Relaxed structures: CaAuBiSe3

Films of CaAuBiSe3 with (010) faces were cut to different thicknesses. Each has the bulk's composition, and bare surfaces. Indices refer to the conventional cell of the ordered crystal (P21/m). The in-plane lattice was held at the bulk's, and all atoms relaxed.

The (010) surface of CaAuBiSe3 (P21/m), 4.0 Å film, relaxed in PBEsol (GPAW):
12
Lattice="9.7221 0.0004 0 -1.6293 7.5281 0 0 0 15.0148" pbc="T T F"
Se 4.538 2.776 5.612
Bi 7.967 2.576 6.254
Se 0.852 3.581 6.608
Au 5.647 0.977 6.852
Ca 5.077 5.211 7.051
Se 0.2 7.325 7.429
Se 7.893 0.204 7.586
Ca 3.016 2.317 7.964
Au 2.446 6.552 8.162
Se 7.241 3.948 8.407
Bi 0.126 4.953 8.761
Se 3.554 4.752 9.403

The (010) surface of CaAuBiSe3 (P21/m), 6.0 Å film, relaxed in PBEsol (GPAW):
18
Lattice="9.7221 0.0004 0 -1.6293 7.5281 0 0 0 17.0297" pbc="T T F"
Se -0.032 3.514 5.774
Bi 9.007 1.009 5.986
Se 5.838 1.877 6.044
Au 3.723 0.72 6.153
Se 0.008 7.046 6.36
Ca 4.923 4.452 6.752
Ca 2.088 1.627 8.515
Au 5.726 1.921 8.515
Se 8.903 1.926 8.515
Se 2.786 4.427 8.515
Bi -0.247 4.818 8.515
Se 6.72 5.694 8.515
Ca 4.923 4.452 10.278
Se 0.008 7.046 10.67
Au 3.723 0.72 10.876
Bi 9.007 1.009 11.044
Se 5.838 1.877 10.985
Se -0.032 3.514 11.256

The (010) surface of CaAuBiSe3 (P21/m), 8.1 Å film, relaxed in PBEsol (GPAW):
24
Lattice="9.7221 0.0004 0 -1.6293 7.5281 0 0 0 19.0445" pbc="T T F"
Se 4.551 3.304 5.776
Bi 7.85 3.187 6.147
Se 0.69 4.174 6.4
Ca 4.998 5.895 6.844
Se 1.578 0.357 7.059
Se 8.082 0.788 7.43
Au 5.702 1.794 7.422
Au 2.232 7.254 7.755
Ca 2.685 2.84 7.956
Se 7.139 4.659 8.35
Bi 0.042 5.638 8.628
Se 3.397 5.501 9.093
Se 4.696 2.028 9.951
Bi 8.051 1.891 10.416
Se 0.953 2.869 10.695
Ca 5.408 4.689 11.089
Au 5.861 0.275 11.29
Au 2.391 5.735 11.622
Se 0.011 6.74 11.614
Se 6.515 7.172 11.986
Ca 3.095 1.633 12.2
Se 7.403 3.355 12.645
Bi 0.243 4.341 12.898
Se 3.542 4.224 13.268
